Relaxed crystal structures

ZrP (Fm-3m), relaxed in r2SCAN:
{"group": "Fm-3m", "cell": {"a": 5.292}, "sites": [["Zr", "4a", 0, 0, 0], ["P", "4b", 0.5, 0.5, 0.5]]}

ZrP (P63/mmc), relaxed in r2SCAN:
{"group": "P6_3/mmc", "cell": {"a": 3.71, "c": 12.557}, "sites": [["Zr", "4f", "1/3", "2/3", 0.116], ["P", "2a", 0, 0, 0], ["P", "2d", "1/3", "2/3", 0.75]]}

MgZr3P4 (Pm-3m), relaxed in r2SCAN:
{"group": "Pm-3m", "cell": {"a": 5.305}, "sites": [["Mg", "1a", 0, 0, 0], ["Zr", "3c", 0, 0.5, 0.5], ["P", "1b", 0.5, 0.5, 0.5], ["P", "3d", 0.5, 0, 0]]}

ZrNiP (P63/mmc), relaxed in r2SCAN:
{"group": "P6_3/mmc", "cell": {"a": 3.728, "c": 7.336}, "sites": [["Zr", "2a", 0, 0, 0], ["Ni", "2d", "1/3", "2/3", 0.75], ["P", "2c", "1/3", "2/3", 0.25]]}

ZrMo3P4 (P-6m2), relaxed in r2SCAN:
{"group": "P-6m2", "cell": {"a": 6.634, "c": 3.229}, "sites": [["Zr", "1a", 0, 0, 0], ["Mo", "3j", 0.4999, 0.5001, 0], ["P", "1f", "2/3", "1/3", 0.5], ["P", "3k", 0.175, 0.825, 0.5]]}

MoP (P-6m2), relaxed in r2SCAN:
{"group": "P-6m2", "cell": {"a": 3.235, "c": 3.182}, "sites": [["Mo", "1a", 0, 0, 0], ["P", "1f", "2/3", "1/3", 0.5]]}

ZrTa3P4 (P-6m2), relaxed in r2SCAN:
{"group": "P-6m2", "cell": {"a": 6.758, "c": 3.344}, "sites": [["Zr", "1a", 0, 0, 0], ["Ta", "3j", 0.4997, 0.5003, 0], ["P", "1f", "2/3", "1/3", 0.5], ["P", "3k", 0.1722, 0.8278, 0.5]]}

TaP (P-6m2), relaxed in r2SCAN:
{"group": "P-6m2", "cell": {"a": 3.317, "c": 3.314}, "sites": [["Ta", "1a", 0, 0, 0], ["P", "1f", "2/3", "1/3", 0.5]]}

ZrNi2P2 (I4/mmm), relaxed in PBEsol:
{"group": "I4/mmm", "cell": {"a": 3.663, "c": 9.467}, "sites": [["Zr", "2a", 0, 0, 0], ["Ni", "4d", 0, 0.5, 0.25], ["P", "4e", 0, 0, 0.3818]]}

TiCu2P2 (P-3m1), relaxed in r2SCAN:
{"group": "P-3m1", "cell": {"a": 3.702, "c": 6}, "sites": [["Ti", "1a", 0, 0, 0], ["Cu", "2d", "1/3", "2/3", 0.3656], ["P", "2d", "1/3", "2/3", 0.7627]]}
